Relaxed structures: P4/mbm Nb3Si2(110) on I4mm Pb2ZrTiO6(100) [perovskite (110)]

3 cells of Nb3Si2(110) on 2 of Pb2ZrTiO6(100), with [001] along [011]; the film is strained by −0.8% and −4.8% in the plane and +2.4% along its normal. The learned potential PET-MAD placed the film on the substrate, for up to three pairs of terminations. DFT then relaxed up to 6 Å on each side of the interface, with the rest of the substrate held and the rest of the film rigid, and the same atoms of each slab alone.

The strained slab of P4/mbm Nb3Si2(110) alone (54 Nb and 36 Si atoms), relaxed in r2SCAN+rVV10:
90
Lattice="5.683 8.287 0 -5.683 8.287 0 0 0 26.88" pbc="T T F"
Si 0.357 4.754 6.701
Si 2.251 7.516 6.701
Si 4.146 10.279 6.701
Nb -2.486 8.898 7.329
Nb -0.591 11.66 7.329
Nb 1.303 14.423 7.329
Nb 0.355 0.604 7.84
Nb 2.249 3.367 7.84
Nb -1.536 6.14 7.84
Nb 4.143 6.129 7.84
Nb 0.358 8.903 7.84
Nb 2.253 11.665 7.84
Nb -0.593 3.374 8.744
Nb 1.302 6.136 8.744
Nb 3.196 8.899 8.744
Si -3.432 7.516 9.126
Si -1.538 10.278 9.126
Si 0.357 13.041 9.126
Si -0.578 1.279 10.31
Si 1.316 4.042 10.31
Si -0.605 5.468 10.312
Si 3.211 6.804 10.31
Si 1.289 8.23 10.312
Si 3.184 10.992 10.312
Nb -3.076 5.195 10.358
Nb -1.181 7.958 10.358
Nb -3.789 9.838 10.357
Nb 0.713 10.72 10.358
Nb -1.895 12.6 10.357
Nb -0.001 15.363 10.357
Si -3.433 7.516 11.541
Si -1.538 10.279 11.541
Si 0.356 13.041 11.541
Nb -0.591 3.373 12.017
Nb 1.303 6.136 12.017
Nb 3.198 8.898 12.017
Nb 0.356 0.611 12.75
Nb 2.251 3.374 12.75
Nb -1.538 6.136 12.754
Nb 4.145 6.136 12.75
Nb 0.356 8.899 12.754
Nb 2.25 11.661 12.754
Nb -2.487 8.898 13.503
Nb -0.592 11.66 13.503
Nb 1.302 14.423 13.503
Si 0.356 4.754 13.955
Si 2.25 7.516 13.955
Si 4.144 10.279 13.955
Nb 0.709 2.433 15.185
Nb -1.894 4.314 15.187
Nb 2.604 5.195 15.185
Si -2.486 6.827 15.185
Nb 0 7.076 15.187
Nb 4.498 7.957 15.185
Si -4.383 8.21 15.185
Si -0.592 9.589 15.185
Nb 1.895 9.838 15.187
Si -2.488 10.972 15.185
Si 1.302 12.352 15.185
Si -0.594 13.734 15.185
Si 0.356 4.754 16.4
Si 2.251 7.517 16.4
Si 4.145 10.279 16.4
Nb -2.488 8.899 16.814
Nb -0.594 11.661 16.814
Nb 1.301 14.424 16.814
Nb 0.352 0.616 17.608
Nb 2.246 3.378 17.608
Nb -1.535 6.13 17.604
Nb 4.141 6.141 17.608
Nb 0.359 8.893 17.604
Nb 2.254 11.655 17.604
Nb -0.593 3.375 18.353
Nb 1.301 6.137 18.353
Nb 3.196 8.899 18.353
Si -3.433 7.515 18.846
Si -1.539 10.277 18.846
Si 0.356 13.039 18.846
Nb -3.031 5.159 19.734
Nb -1.137 7.921 19.734
Nb -3.834 9.873 19.74
Nb 0.758 10.683 19.734
Nb -1.94 12.635 19.74
Nb -0.046 15.397 19.74
Si -0.614 1.283 20.146
Si 1.28 4.045 20.146
Si 3.175 6.807 20.146
Si -0.572 5.464 20.152
Si 1.322 8.226 20.152
Si 3.217 10.988 20.152

The interface (54 Nb, 84 O, 28 Pb, 36 Si, 14 Ti and 14 Zr atoms), relaxed in r2SCAN+rVV10:
230
Lattice="5.683 8.287 0 -5.683 8.287 0 0 0 48" pbc="T T F"
O -1.329 2.398 6.89
O -3.869 6.647 6.93
O 1.814 6.647 6.93
O -1.329 10.686 6.89
Pb -2.562 4.222 7.613
Pb -2.562 12.509 7.613
Pb -2.904 8.487 7.889
Pb 2.779 8.487 7.889
O -0.202 4.531 8.022
O -0.202 12.818 8.022
O 0.293 0.46 8.121
Zr 0.247 6.495 8.065
O 0.293 8.747 8.121
Zr 0.247 14.782 8.065
Ti -0.091 2.329 8.157
Ti -0.091 10.616 8.157
O 1.728 2.713 9.005
O 1.728 11 9.005
O -1.639 6.805 9.268
O 4.044 6.805 9.268
O -1.105 2.457 9.649
O -1.105 10.744 9.649
O -4.407 6.538 9.703
O 1.276 6.538 9.703
O -3.028 8.716 10.724
O 2.655 8.716 10.724
O -2.652 4.661 10.83
O 3.03 4.661 10.83
Ti -2.76 6.496 10.754
Ti 2.923 6.496 10.754
Zr -2.872 10.689 10.757
Zr 2.811 10.689 10.757
Pb -5.523 8.395 10.902
Pb 0.16 8.395 10.902
Pb -0.098 4.305 10.954
Pb -0.098 12.592 10.954
O -4.221 6.781 12.206
O -1.462 6.781 12.206
O 1.462 6.78 12.206
O 4.221 6.78 12.206
O -1.379 2.637 12.289
O 1.379 2.637 12.289
O -1.379 10.924 12.289
O 1.379 10.924 12.289
O 0 0.531 13.668
Ti 0 2.364 13.668
Pb -2.841 4.212 13.668
Pb 2.841 4.212 13.668
O 0 4.537 13.668
Zr 0 6.49 13.668
Pb -2.841 8.356 13.668
Pb 2.841 8.356 13.668
O 0 8.818 13.668
Ti 0 10.651 13.668
O 0 12.824 13.668
Zr 0 14.777 13.668
O -1.379 2.637 15.047
O 1.379 2.637 15.047
O -1.379 10.924 15.047
O 1.379 10.924 15.047
O -4.221 6.781 15.13
O -1.462 6.781 15.13
O 1.462 6.78 15.13
O 4.221 6.78 15.13
Pb 0 0.069 16.509
Pb 0 4.212 16.509
O -2.841 4.674 16.509
O 2.841 4.674 16.509
Ti -2.841 6.507 16.509
Ti 2.841 6.507 16.509
Pb 0 8.356 16.509
O -2.842 8.68 16.509
O 2.841 8.68 16.509
Zr -2.841 10.633 16.509
Zr 2.841 10.633 16.509
Pb 0 12.499 16.509
O -4.221 6.781 17.889
O -1.462 6.781 17.889
O 1.462 6.78 17.889
O 4.221 6.78 17.889
O -1.379 2.637 17.972
O 1.379 2.637 17.972
O -1.379 10.924 17.972
O 1.379 10.924 17.972
O 0 0.531 19.351
Ti 0 2.364 19.351
Pb -2.841 4.212 19.351
Pb 2.841 4.212 19.351
O 0 4.537 19.351
Zr 0 6.49 19.351
Pb -2.841 8.356 19.351
Pb 2.841 8.356 19.351
O 0 8.818 19.351
Ti 0 10.651 19.351
O 0 12.824 19.351
Zr 0 14.777 19.351
O -1.379 2.637 20.73
O 1.379 2.637 20.73
O -1.609 6.709 20.691
O -1.379 10.924 20.73
O 1.379 10.924 20.73
O 4.147 6.769 20.775
O -4.342 6.746 20.892
O 1.395 6.749 20.875
Pb 0.162 12.571 21.997
Pb 0.211 4.347 22.058
O -2.981 4.645 22.102
Pb 0.245 8.472 22.139
O -2.92 8.662 22.126
O 2.737 4.686 22.178
Ti -2.807 6.482 22.185
O 2.751 8.718 22.189
Zr -2.803 10.623 22.215
Zr 2.917 10.718 22.238
Ti 2.939 6.525 22.25
Pb -5.504 8.347 22.258
O 1.194 2.531 23.442
O -1.385 6.624 23.387
O 1.113 10.858 23.431
O 4.347 6.636 23.592
O -4.217 6.758 23.669
O 1.547 6.814 23.656
O -1.506 2.407 23.84
O -1.648 10.908 23.917
O 0.172 4.577 24.847
O -0.198 8.724 24.798
Ti 0.039 2.607 24.926
Zr -0.106 6.57 24.872
Ti 0.043 10.536 24.91
Pb 2.839 4.493 25.004
Pb 2.998 8.575 24.993
Pb -2.962 8.756 25.123
Zr 0.157 14.517 25.116
O 0.221 0.745 25.4
O -0.249 12.582 25.588
Pb -2.857 4.215 25.736
O 1.55 10.365 26.04
O 1.741 2.755 26.051
O -1.635 6.371 26.325
O 4.504 7.223 26.345
Nb 0.075 0.317 27.487
Si 1.094 2.84 27.636
Si -0.921 5.777 27.784
Si 0.93 7.221 27.789
Si -1.078 9.996 27.784
Nb -0.313 12.45 27.788
Si 2.924 4.374 27.973
Nb -3.427 6.141 28.024
Nb 3.396 6.838 28.041
Si -3.018 8.693 27.953
Nb 1.472 9.715 27.959
Nb -1.373 3.236 28.138
Si 3.76 9.195 28.996
Si 1.904 12.026 28.981
Si -0.004 14.737 29.019
Nb 0.948 5.05 29.454
Nb -0.959 7.89 29.551
Nb -2.839 10.647 29.642
Nb -1.913 5.103 30.237
Nb -0.008 10.64 30.238
Nb 0.009 2.287 30.265
Nb -3.831 7.853 30.264
Nb 1.864 7.863 30.267
Nb -1.872 13.391 30.304
Nb 4.723 7.852 31.026
Nb 2.828 10.609 31.018
Nb 0.926 13.369 31.016
Si 1.86 3.743 31.487
Si -0.01 6.457 31.45
Si -1.902 9.22 31.502
Si -0.96 1.642 32.69
Nb -0.369 4.152 32.69
Si -2.854 4.404 32.69
Nb 2.235 6.033 32.692
Nb -2.263 6.914 32.69
Si -4.748 7.166 32.69
Si 2.827 8.546 32.69
Nb 0.34 8.795 32.692
Nb -4.157 9.677 32.69
Si 0.933 11.309 32.69
Nb -1.554 11.558 32.692
Si -0.961 14.071 32.69
Si 1.878 3.711 33.921
Si -0.016 6.473 33.921
Si -1.91 9.235 33.921
Nb 4.723 7.854 34.372
Nb 2.829 10.617 34.372
Nb 0.934 13.379 34.372
Nb -0.015 2.331 35.123
Nb -1.909 5.093 35.123
Nb -3.804 7.855 35.123
Nb 1.879 7.855 35.119
Nb -0.015 10.618 35.119
Nb -1.91 13.38 35.119
Nb 0.932 5.091 35.849
Nb -0.962 7.853 35.849
Nb -2.857 10.616 35.849
Si 3.775 9.235 36.309
Si 1.881 11.998 36.309
Si -0.014 14.76 36.309
Nb 0.336 0.5 37.499
Si 0.923 3.001 37.542
Nb -1.558 3.263 37.499
Si 2.839 4.425 37.536
Si -0.972 5.763 37.542
Nb -3.452 6.025 37.499
Nb 3.424 6.921 37.496
Si 0.944 7.187 37.536
Si -2.866 8.526 37.542
Nb 1.529 9.684 37.496
Si -0.95 9.95 37.536
Nb -0.365 12.446 37.496
Si 3.772 9.233 38.71
Si 1.878 11.995 38.71
Si -0.017 14.758 38.71
Nb 0.939 5.099 39.101
Nb -0.955 7.861 39.101
Nb -2.85 10.623 39.101
Nb -0.021 2.291 39.977
Nb -1.916 5.054 39.977
Nb -3.81 7.816 39.977
Nb 1.881 7.882 39.978
Nb -0.013 10.644 39.978
Nb -1.907 13.407 39.978
Nb 4.723 7.853 40.509
Nb 2.829 10.615 40.509
Nb 0.935 13.377 40.509
Si 1.871 3.711 41.146
Si -0.023 6.473 41.146
Si -1.917 9.235 41.146

The strained slab of P4/mbm Nb3Si2(110) alone (54 Nb and 36 Si atoms), relaxed in r2SCAN+rVV10:
90
Lattice="5.683 8.287 0 -5.683 8.287 0 0 0 26.88" pbc="T T F"
Si 0.963 3.056 6.715
Si 2.783 4.431 6.715
Si -0.932 5.818 6.715
Si 0.889 7.193 6.715
Si -2.826 8.58 6.715
Si -1.005 9.955 6.715
Nb 0.406 0.605 7.144
Nb -1.488 3.368 7.144
Nb -3.382 6.13 7.144
Nb 3.339 6.881 7.145
Nb 1.445 9.644 7.145
Nb -0.449 12.406 7.145
Si 3.767 9.268 7.995
Si 1.873 12.03 7.995
Si -0.021 14.793 7.995
Nb 0.926 5.124 8.559
Nb -0.968 7.887 8.559
Nb -2.863 10.649 8.559
Nb -0.022 2.361 9.252
Nb -1.917 5.123 9.252
Nb -3.811 7.886 9.252
Nb 1.874 7.888 9.252
Nb -0.021 10.65 9.252
Nb -1.915 13.413 9.252
Nb 4.714 7.887 10.048
Nb 2.82 10.649 10.048
Nb 0.926 13.412 10.048
Si 1.873 3.743 10.484
Si -0.021 6.505 10.484
Si -1.916 9.268 10.484
Si -0.967 1.673 11.695
Nb -0.376 4.183 11.694
Si -2.862 4.436 11.695
Nb 2.227 6.064 11.697
Nb -2.271 6.946 11.694
Si -4.756 7.198 11.695
Si 2.82 8.578 11.695
Nb 0.333 8.827 11.697
Nb -4.165 9.708 11.694
Si 0.925 11.34 11.695
Nb -1.562 11.589 11.697
Si -0.969 14.102 11.695
Si 1.87 3.742 12.926
Si -0.024 6.504 12.926
Si -1.918 9.267 12.926
Nb 4.715 7.886 13.377
Nb 2.821 10.648 13.377
Nb 0.927 13.411 13.377
Nb -0.023 2.362 14.128
Nb -1.917 5.125 14.128
Nb -3.812 7.887 14.128
Nb 1.871 7.887 14.124
Nb -0.023 10.649 14.124
Nb -1.918 13.411 14.124
Nb 0.924 5.122 14.854
Nb -0.97 7.885 14.854
Nb -2.865 10.647 14.854
Si 3.767 9.267 15.313
Si 1.873 12.029 15.313
Si -0.022 14.791 15.313
Nb 0.328 0.532 16.504
Si 0.915 3.032 16.547
Nb -1.566 3.294 16.504
Si 2.831 4.457 16.541
Si -0.979 5.795 16.547
Nb -3.46 6.057 16.504
Nb 3.416 6.953 16.5
Si 0.936 7.219 16.541
Si -2.874 8.557 16.547
Nb 1.522 9.715 16.5
Si -0.958 9.981 16.541
Nb -0.373 12.477 16.5
Si 3.764 9.265 17.715
Si 1.87 12.027 17.715
Si -0.024 14.789 17.715
Nb 0.931 5.13 18.106
Nb -0.963 7.892 18.106
Nb -2.857 10.655 18.106
Nb -0.029 2.323 18.982
Nb -1.923 5.085 18.982
Nb -3.818 7.848 18.982
Nb 1.874 7.913 18.983
Nb -0.021 10.676 18.983
Nb -1.915 13.438 18.983
Nb 4.715 7.884 19.514
Nb 2.821 10.646 19.514
Nb 0.927 13.409 19.514
Si 1.863 3.742 20.151
Si -0.031 6.505 20.151
Si -1.925 9.267 20.151

The interface (54 Nb, 84 O, 28 Pb, 36 Si, 14 Ti and 14 Zr atoms), relaxed in r2SCAN+rVV10:
230
Lattice="5.683 8.287 0 -5.683 8.287 0 0 0 50.4" pbc="T T F"
O -1.329 2.398 7.561
O -3.869 6.647 7.601
O 1.814 6.647 7.601
O -1.329 10.686 7.561
Pb -2.562 4.222 8.284
Pb -2.562 12.509 8.284
Pb -2.904 8.487 8.56
Pb 2.779 8.487 8.56
O -0.202 4.531 8.693
Zr 0.247 6.495 8.736
O -0.202 12.818 8.693
Zr 0.247 14.782 8.736
O 0.293 0.46 8.792
Ti -0.091 2.329 8.828
O 0.293 8.747 8.792
Ti -0.091 10.616 8.828
O 1.728 2.713 9.677
O 1.728 11 9.677
O -1.639 6.805 9.939
O 4.044 6.805 9.939
O -1.105 2.457 10.32
O -1.105 10.744 10.32
O -4.407 6.538 10.374
O 1.276 6.538 10.374
Ti -2.76 6.496 11.425
Ti 2.923 6.496 11.425
O -3.028 8.716 11.396
O 2.655 8.716 11.396
Zr -2.872 10.689 11.428
Zr 2.811 10.689 11.428
O -2.652 4.661 11.501
O 3.03 4.661 11.501
Pb -0.098 4.305 11.625
Pb -5.523 8.395 11.573
Pb 0.16 8.395 11.573
Pb -0.098 12.592 11.625
O -4.221 6.781 12.877
O -1.462 6.781 12.877
O 1.462 6.78 12.877
O 4.221 6.78 12.877
O -1.379 2.637 12.96
O 1.379 2.637 12.96
O -1.379 10.924 12.96
O 1.379 10.924 12.96
O 0 0.531 14.339
Ti 0 2.364 14.339
Pb -2.841 4.212 14.339
Pb 2.841 4.212 14.339
O 0 4.537 14.339
Zr 0 6.49 14.339
Pb -2.841 8.356 14.339
Pb 2.841 8.356 14.339
O 0 8.818 14.339
Ti 0 10.651 14.339
O 0 12.824 14.339
Zr 0 14.777 14.339
O -1.379 2.637 15.718
O 1.379 2.637 15.718
O -1.379 10.924 15.718
O 1.379 10.924 15.718
O -4.221 6.781 15.801
O -1.462 6.781 15.801
O 1.462 6.78 15.801
O 4.221 6.78 15.801
Pb 0 0.069 17.18
Pb 0 4.212 17.18
O -2.841 4.674 17.18
O 2.841 4.674 17.18
Ti -2.841 6.507 17.18
Ti 2.841 6.507 17.18
Pb 0 8.356 17.18
O -2.842 8.68 17.18
O 2.841 8.68 17.18
Zr -2.841 10.633 17.18
Zr 2.841 10.633 17.18
Pb 0 12.499 17.18
O -1.379 2.637 18.643
O 1.379 2.637 18.643
O -4.221 6.781 18.56
O -1.462 6.781 18.56
O 1.462 6.78 18.56
O 4.221 6.78 18.56
O -1.379 10.924 18.643
O 1.379 10.924 18.643
O 0 0.531 20.022
Ti 0 2.364 20.022
Pb -2.841 4.212 20.022
Pb 2.841 4.212 20.022
O 0 4.537 20.022
Zr 0 6.49 20.022
Pb -2.841 8.356 20.022
Pb 2.841 8.356 20.022
O 0 8.818 20.022
Ti 0 10.651 20.022
O 0 12.824 20.022
Zr 0 14.777 20.022
O 4.072 6.675 21.337
O -1.379 2.637 21.401
O 1.379 2.637 21.401
O -1.575 6.779 21.412
O -1.379 10.924 21.401
O 1.379 10.924 21.401
O 1.356 6.733 21.54
O -4.356 6.67 21.625
Pb 0.192 12.66 22.648
O 2.813 8.651 22.708
Pb 0.212 4.384 22.809
O 2.729 4.648 22.814
Pb 0.151 8.432 22.79
Pb -5.473 8.469 22.823
O -3.04 8.72 22.788
O -2.87 4.688 22.908
Ti -2.793 6.544 22.918
Ti 2.861 6.498 22.859
Zr 2.899 10.592 22.853
Zr -2.791 10.714 22.92
O 4.368 6.651 24.01
O -1.355 7.044 24.131
O 1.238 2.544 24.218
O 1.227 10.665 24.162
O 1.458 6.795 24.255
O -4.044 6.768 24.44
O -1.517 10.523 24.513
O 4.02 10.673 24.594
O -0.295 4.594 25.338
Ti -0.062 2.275 25.487
Ti 0.054 10.828 25.497
O 0.006 12.699 25.524
O -0.056 0.417 25.612
Zr -0.146 14.711 25.569
Zr -0.001 6.493 25.664
Pb -2.724 8.527 25.651
Pb -2.685 4.472 25.781
Pb 3.046 8.38 25.995
O -0.181 8.824 26.254
O -1.908 6.542 26.658
O 4.194 6.579 26.969
O 1.111 10.805 27.094
O -0.057 2.734 27.263
Pb 3.056 4.602 27.845
Nb 0.299 9.087 28.239
Si -0.906 3.571 28.424
Si 0.891 6.463 28.413
Nb -1.688 6.129 28.597
Si 2.932 9.112 28.641
Nb 2.12 11.646 28.656
Si -2.068 8.658 29.459
Si 1.611 14.039 29.513
Si -0.39 11.305 29.582
Nb -1.094 1.69 30.345
Nb 0.752 4.471 30.287
Nb 2.665 7.161 30.286
Nb -0.149 7.215 30.824
Nb -3.933 9.979 30.787
Nb -0.172 15.471 30.801
Nb -2.043 4.401 30.926
Nb 1.72 9.958 30.866
Nb -2.082 12.728 30.884
Nb -3.032 7.191 31.567
Nb -1.132 9.924 31.646
Nb 0.758 12.698 31.613
Si -0.119 3.041 32.144
Si 1.714 5.807 32.134
Si 3.621 8.549 32.124
Nb 0.173 0.726 33.321
Nb 2.085 3.48 33.348
Si -3.034 5.115 33.293
Nb -0.551 5.368 33.325
Nb 3.968 6.247 33.336
Si -1.142 7.851 33.277
Nb 1.342 8.136 33.317
Si -3.037 9.272 33.258
Si 0.768 10.629 33.293
Nb 3.246 10.902 33.319
Si -1.126 12.039 33.287
Si 0.758 14.811 33.251
Si -0.188 3.051 34.528
Si 1.706 5.813 34.528
Si 3.601 8.576 34.528
Nb -3.026 7.194 34.979
Nb -1.132 9.956 34.979
Nb 0.763 12.719 34.979
Nb -2.081 4.431 35.73
Nb -0.187 7.193 35.73
Nb -3.976 9.956 35.726
Nb 1.707 9.955 35.73
Nb -2.082 12.718 35.726
Nb -0.187 15.48 35.726
Nb -1.133 1.669 36.478
Nb 0.761 4.431 36.478
Nb 2.656 7.194 36.478
Si -3.976 5.813 36.93
Si -2.081 8.575 36.93
Si -0.187 11.338 36.93
Nb -1.724 6.253 38.118
Nb -4.346 8.139 38.096
Nb 0.17 9.016 38.118
Nb -2.452 10.901 38.096
Nb 2.065 11.778 38.118
Nb -0.558 13.664 38.096
Si 0.759 2.344 38.168
Si -1.12 3.748 38.159
Si 2.654 5.106 38.168
Si 0.774 6.511 38.159
Si 4.548 7.869 38.168
Si 2.669 9.273 38.159
Si -2.115 8.589 39.321
Si -0.221 11.351 39.321
Si 1.674 14.113 39.321
Nb -1.105 1.659 39.827
Nb 0.789 4.421 39.827
Nb 2.684 7.183 39.827
Nb -2.093 4.448 40.536
Nb -0.199 7.21 40.536
Nb 1.696 9.972 40.536
Nb -4.01 9.949 40.587
Nb -2.116 12.712 40.587
Nb -0.222 15.474 40.587
Nb -3.074 7.204 41.181
Nb -1.18 9.967 41.181
Nb 0.715 12.729 41.181
Si -0.113 3.065 41.92
Si 1.782 5.828 41.92
Si 3.676 8.59 41.92
Nb -0.696 5.518 42.675
Nb 1.198 8.28 42.675
Nb 3.092 11.043 42.675
Si -3.23 5.254 42.91
Si -1.336 8.016 42.91
Si 0.559 10.779 42.91

The strained slab of P4/mbm Nb3Si2(110) alone (54 Nb and 36 Si atoms), relaxed in r2SCAN+rVV10:
90
Lattice="5.683 8.287 0 -5.683 8.287 0 0 0 28" pbc="T T F"
Si -0.909 3.621 6.792
Si 0.986 6.384 6.792
Si 2.88 9.146 6.792
Nb -1.554 6.131 7.021
Nb 0.34 8.893 7.021
Nb 2.234 11.656 7.021
Si -2.115 8.572 7.781
Si -0.221 11.334 7.781
Si 1.674 14.097 7.781
Nb -1.031 1.637 8.536
Nb 0.863 4.399 8.536
Nb 2.758 7.162 8.536
Nb -3.907 9.95 9.09
Nb -2.013 12.713 9.09
Nb -0.119 15.475 9.09
Nb -2.026 4.423 9.169
Nb -0.132 7.185 9.169
Nb 1.763 9.948 9.169
Nb -3.04 7.216 9.891
Nb -1.146 9.978 9.891
Nb 0.748 12.741 9.89
Si -0.122 3.034 10.389
Si 1.772 5.797 10.389
Si 3.667 8.559 10.389
Nb 0.196 0.737 11.608
Nb 2.09 3.5 11.608
Si -3.013 5.12 11.555
Nb -0.521 5.38 11.584
Nb 3.984 6.262 11.608
Si -1.119 7.882 11.555
Nb 1.374 8.142 11.584
Si -3.013 9.292 11.553
Si 0.775 10.645 11.555
Nb 3.268 10.904 11.584
Si -1.119 12.055 11.553
Si 0.775 14.817 11.553
Si -0.168 3.063 12.799
Si 1.727 5.825 12.799
Si 3.621 8.588 12.799
Nb -3.006 7.206 13.25
Nb -1.112 9.969 13.25
Nb 0.783 12.731 13.25
Nb -2.061 4.443 14.001
Nb -0.167 7.205 14.001
Nb -3.956 9.968 13.997
Nb 1.727 9.967 14.001
Nb -2.062 12.73 13.997
Nb -0.167 15.492 13.997
Nb -1.113 1.681 14.749
Nb 0.782 4.444 14.749
Nb 2.676 7.206 14.749
Si -3.955 5.825 15.201
Si -2.061 8.587 15.201
Si -0.167 11.35 15.201
Si 0.78 2.356 16.439
Si -1.1 3.76 16.43
Si 2.674 5.119 16.439
Nb -1.704 6.266 16.389
Si 0.795 6.523 16.43
Si 4.568 7.881 16.439
Nb -4.326 8.151 16.367
Nb 0.191 9.028 16.389
Si 2.689 9.285 16.43
Nb -2.432 10.914 16.367
Nb 2.085 11.79 16.389
Nb -0.538 13.676 16.367
Si -3.989 5.839 17.592
Si -2.095 8.601 17.592
Si -0.2 11.363 17.592
Nb -1.085 1.671 18.098
Nb 0.81 4.433 18.098
Nb 2.704 7.196 18.098
Nb -2.073 4.46 18.807
Nb -0.178 7.222 18.807
Nb 1.716 9.985 18.807
Nb -3.99 9.961 18.858
Nb -2.096 12.724 18.858
Nb -0.201 15.486 18.858
Nb -3.054 7.216 19.452
Nb -1.159 9.979 19.452
Nb 0.735 12.741 19.452
Si -0.092 3.078 20.191
Si 1.802 5.84 20.191
Si 3.696 8.602 20.191
Nb -0.676 5.53 20.946
Nb 1.218 8.293 20.946
Nb 3.113 11.055 20.946
Si -3.21 5.266 21.181
Si -1.316 8.029 21.181
Si 0.579 10.791 21.181
